Relaxed structures from a DFT study of an O vacancy holding one H in amorphous InGaZnO4 of low density (5.53 g/cm³)

They can include metastable forms and reference structures, such as a clean host or a free molecule. Learned potentials proposed many of the starting structures, and made any amorphous part.

A periodic cell (Ga24HIn24O95Zn24, charge +1), relaxed in r2SCAN:
168
Lattice="13.157 0 0 0 13.157 0 0 0 13.157" pbc="T T T"
O 7.918 12.181 0.257
Zn 3.678 12.983 0.344
Zn 0.474 13.062 0.399
O 2.497 4.84 0.525
In 4.86 8.491 0.487
O 6.546 1.733 0.646
In 8.108 3.07 0.604
O 3.4 1.692 0.717
Zn 5.045 2.869 0.696
Ga 9.516 12.989 0.718
In 2.314 10.279 0.774
O 10.903 6.819 0.872
Ga 12.124 10.128 0.947
In 6.713 6.064 0.983
In 6.261 11.354 1.134
Zn 9.189 7.707 1.363
O 12.427 11.883 1.418
O 0.577 6.285 1.549
O 3.167 8.54 1.596
O 4.131 11.528 1.575
O 5.763 4.393 1.739
Ga 0.044 2.45 1.785
In 10.365 4.863 1.758
O 11.543 3.042 1.95
O 8.409 6.039 2.243
O 10.068 0.247 2.345
O 0.922 0.871 2.274
Ga 1.899 5.252 2.295
O 5.884 7.684 2.267
Zn 12.254 7.189 2.387
Zn 2.654 1.886 2.522
O 11.898 9.117 2.492
O 1.465 10.715 2.626
O 1.377 3.475 2.686
O 8.828 3.458 2.655
O 9.015 8.96 2.762
Zn 10.188 2.074 2.975
O 6.633 10.717 3.073
O 3.447 5.767 3.174
O 4.232 2.74 3.315
Ga 4.8 4.505 3.301
In 0.23 12.291 3.334
O 11.47 5.635 3.361
In 3.968 7.949 3.428
Zn 3.622 11.871 3.459
In 7.227 8.589 3.735
Ga 10.526 9.366 3.739
In 8.024 5.06 4.066
Zn 9.934 12.713 4.14
O 4.986 13.142 4.147
O 1.951 7.951 4.161
Ga 1.782 9.799 4.196
Ga 6.565 12.105 4.301
O 3.604 10.101 4.37
O 2.088 12.638 4.452
O 8.002 0.02 4.554
O 5.913 5.014 4.682
O 10.101 10.886 4.657
Ga 4.636 1.69 4.8
Ga 12.281 4.816 4.788
O 1.02 5.203 4.837
O 12.069 12.977 4.828
O 10.184 1.612 4.876
Zn 1.512 3.282 4.872
O 5.494 8.293 4.938
O 8.178 6.99 5.015
O 12.734 2.986 5.146
O 11.087 8.313 5.139
O 0.379 10.406 5.168
O 2.861 2.035 5.488
In 8.221 1.794 5.595
Ga 1.831 6.738 5.552
Ga 11.835 1.475 5.794
O 8.286 3.88 5.772
Zn 5.434 6.595 5.785
Zn 4.875 10 5.821
O 6.418 11.123 5.833
O 6.014 2.198 5.853
Ga 2.149 0.391 6.011
Zn 12.699 8.889 6.004
O 11.461 5.559 6.222
O 3.502 6.461 6.279
In 9.882 7.016 6.3
Zn 12.881 11.865 6.288
Zn 10.081 10.525 6.497
O 0.642 7.526 6.7
O 0.504 0.427 6.874
In 6.511 3.96 6.87
Zn 7.153 12.285 7.126
O 11.916 10.592 7.45
O 8.133 0.907 7.52
O 9.672 8.873 7.524
O 3.024 0.01 7.622
O 11.153 1.484 7.569
O 5.912 5.869 7.58
O 4.405 10.331 7.705
In 12.913 5.904 7.763
O 8.744 11.344 7.769
O 8.935 6.135 8.002
O 6.9 8.561 8.058
Zn 9.682 0.038 8.272
In 3.609 6.04 8.315
Ga 4.286 12.061 8.363
O 1.608 5.486 8.486
Ga 7.298 6.749 8.513
Ga 8.352 9.699 8.535
O 5.886 12.942 8.452
O 11.5 7.118 8.614
Ga 11.884 2.722 8.736
Zn 11.321 8.956 8.652
O 6.689 3.127 8.765
Ga 5.256 9.129 8.791
In 1.464 0.803 8.918
O 0.587 2.651 8.869
O 11.647 4.526 8.863
Ga 6.917 1.269 9.051
Zn 12.323 11.57 9.13
Ga 10.325 5.807 9.306
O 4.035 7.855 9.358
Zn 1.874 3.956 9.61
O 3.885 4.424 9.558
O 10.628 12.362 9.727
O 0.643 12.384 9.904
H 9.292 4.6 10.031
O 3.732 11.919 10.141
O 8.183 0.612 10.309
O 7.142 6.731 10.326
O 8.797 9.62 10.343
O 6.019 9.806 10.28
O 11.938 9.871 10.281
O 1.619 9.44 10.391
O 11.381 2.23 10.482
In 5.615 3.7 10.53
O 2.572 1.609 10.643
O 5.759 1.578 10.68
Zn 4.167 0.559 10.803
Ga 3.019 8.334 10.846
Zn 1.964 11.404 10.874
O 10.095 6.796 10.981
In 10.122 0.784 11.109
Ga 0.103 9.094 11.33
In 10.255 10.75 11.27
In 7.312 8.554 11.43
Zn 4.981 10.876 11.443
O 0.917 4.183 11.487
Zn 12.665 2.897 11.597
In 8.532 5.487 11.557
O 2.629 6.712 11.65
O 12.783 7.343 11.715
In 7.048 0.572 12.139
O 6.966 4.243 12.144
O 4.246 3.759 12.183
O 3.65 9.523 12.159
Ga 11.031 7.536 12.336
In 2.324 2.768 12.396
O 5.268 12.529 12.413
Ga 3.809 5.524 12.522
O 10.611 12.367 12.489
In 0.896 5.998 12.639
O 5.196 6.638 12.787
O 2.015 12.116 12.784
O 9.136 1.413 12.877
O 8.065 7.263 12.944
O 10.826 9.379 12.854
O 6.372 9.706 12.999
O 0.364 1.953 13.1
O 9.56 4.391 13.08
O 0.444 9.684 13.056

A periodic cell (Ga24HIn24O95Zn24, charge +1), relaxed in HSE06:
168
Lattice="13.157 0 0 0 13.157 0 0 0 13.157" pbc="T T T"
O 7.868 12.212 0.277
Zn 3.684 12.989 0.353
Zn 0.487 13.068 0.41
O 2.508 4.838 0.506
In 4.847 8.491 0.478
O 6.547 1.762 0.618
In 8.105 3.078 0.574
O 3.4 1.709 0.702
Zn 5.047 2.893 0.658
Ga 9.48 12.995 0.708
In 2.312 10.29 0.787
O 10.886 6.812 0.882
In 6.705 6.096 1.007
Ga 12.132 10.135 0.959
In 6.254 11.336 1.151
Zn 9.182 7.703 1.377
O 12.439 11.888 1.43
O 0.591 6.284 1.514
O 3.181 8.573 1.607
O 4.145 11.54 1.58
O 5.74 4.421 1.71
Ga 0.04 2.462 1.777
In 10.351 4.857 1.767
O 11.537 3.042 1.936
O 10.04 0.241 2.331
O 0.923 0.891 2.276
Ga 1.909 5.255 2.26
O 8.389 6.043 2.259
O 5.873 7.703 2.266
Zn 12.259 7.174 2.361
Zn 2.655 1.932 2.498
O 11.881 9.11 2.487
O 8.818 3.469 2.634
O 1.469 10.728 2.634
O 1.362 3.497 2.679
O 9.002 8.956 2.783
Zn 10.167 2.07 2.949
O 6.635 10.723 3.083
O 3.439 5.777 3.159
O 4.223 2.765 3.325
Ga 4.796 4.521 3.281
In 0.247 12.316 3.336
O 11.481 5.623 3.353
In 3.965 7.96 3.427
Zn 3.625 11.873 3.47
In 7.215 8.58 3.732
Ga 10.521 9.377 3.738
O 4.979 0.008 4.141
In 8.01 5.054 4.065
Zn 9.894 12.709 4.121
O 1.971 7.959 4.185
Ga 1.791 9.809 4.199
Ga 6.544 12.116 4.303
O 3.609 10.102 4.372
O 7.974 0.031 4.549
O 2.087 12.628 4.468
O 5.915 5.028 4.647
O 10.123 10.899 4.659
Ga 4.626 1.708 4.8
Ga 12.277 4.837 4.802
O 12.104 13.003 4.832
O 10.152 1.597 4.855
Zn 1.491 3.288 4.896
O 1.01 5.203 4.891
O 5.493 8.28 4.929
O 8.178 6.982 5.008
O 12.704 3.002 5.155
O 11.064 8.341 5.155
O 0.389 10.396 5.171
O 2.848 2.028 5.48
In 8.202 1.784 5.599
Ga 1.839 6.739 5.567
Ga 11.793 1.49 5.764
O 8.268 3.865 5.755
Zn 5.435 6.579 5.786
Zn 4.878 9.987 5.826
O 6.388 11.149 5.833
O 6.003 2.219 5.85
Ga 2.166 0.382 6.024
Zn 12.709 8.877 5.986
O 11.46 5.608 6.223
O 3.508 6.458 6.297
In 9.864 7.023 6.284
Zn 12.902 11.862 6.283
Zn 10.114 10.496 6.498
O 0.645 7.523 6.707
O 0.549 0.382 6.916
In 6.524 3.95 6.883
Zn 7.166 12.262 7.14
O 8.138 0.894 7.516
O 11.162 1.478 7.548
O 9.703 8.853 7.548
O 11.932 10.596 7.463
O 3.063 0.02 7.627
O 5.953 5.859 7.571
O 4.421 10.312 7.715
In 12.91 5.911 7.77
O 8.76 11.32 7.758
O 8.969 6.159 8.01
O 6.92 8.563 8.078
Zn 9.696 0.025 8.258
In 3.593 6.037 8.319
Ga 4.3 12.045 8.361
O 1.605 5.462 8.458
Ga 7.322 6.748 8.515
Ga 8.383 9.686 8.545
O 5.9 12.918 8.466
Ga 11.883 2.707 8.732
O 11.571 7.112 8.719
Zn 11.368 8.947 8.652
O 6.695 3.107 8.756
O 11.638 4.509 8.83
Ga 5.268 9.112 8.803
In 1.48 0.78 8.916
O 0.579 2.613 8.897
Ga 6.922 1.252 9.05
Zn 12.323 11.574 9.151
Ga 10.348 5.811 9.322
O 4.026 7.847 9.352
O 3.9 4.411 9.515
Zn 1.876 3.936 9.581
O 10.621 12.364 9.737
O 0.652 12.383 9.913
H 9.294 4.607 10.034
O 3.731 11.898 10.129
O 8.173 0.611 10.325
O 7.162 6.752 10.325
O 6.001 9.772 10.306
O 11.944 9.875 10.3
O 1.61 9.426 10.408
O 8.787 9.639 10.362
O 11.37 2.214 10.477
In 5.612 3.68 10.504
O 2.58 1.596 10.639
O 5.756 1.574 10.662
Zn 4.174 0.539 10.791
Ga 3.016 8.331 10.842
Zn 1.967 11.397 10.877
O 10.096 6.782 11.01
In 10.104 0.78 11.108
In 10.264 10.741 11.273
In 7.315 8.558 11.44
Ga 0.098 9.093 11.353
Zn 4.972 10.871 11.449
O 0.926 4.173 11.481
Zn 12.677 2.872 11.577
In 8.519 5.493 11.553
O 2.638 6.705 11.641
O 12.789 7.347 11.755
In 7.025 0.577 12.135
O 4.237 3.767 12.147
O 6.968 4.221 12.082
O 3.64 9.511 12.161
In 2.33 2.759 12.372
Ga 11.033 7.531 12.352
O 5.247 12.546 12.386
Ga 3.818 5.523 12.511
O 10.561 12.358 12.485
In 0.91 5.982 12.614
O 5.192 6.64 12.805
O 2.023 12.111 12.798
O 9.129 1.418 12.87
O 10.844 9.379 12.856
O 8.044 7.271 12.954
O 6.358 9.706 13.011
O 0.374 1.96 13.099
O 9.529 4.418 13.094
O 0.449 9.699 13.068
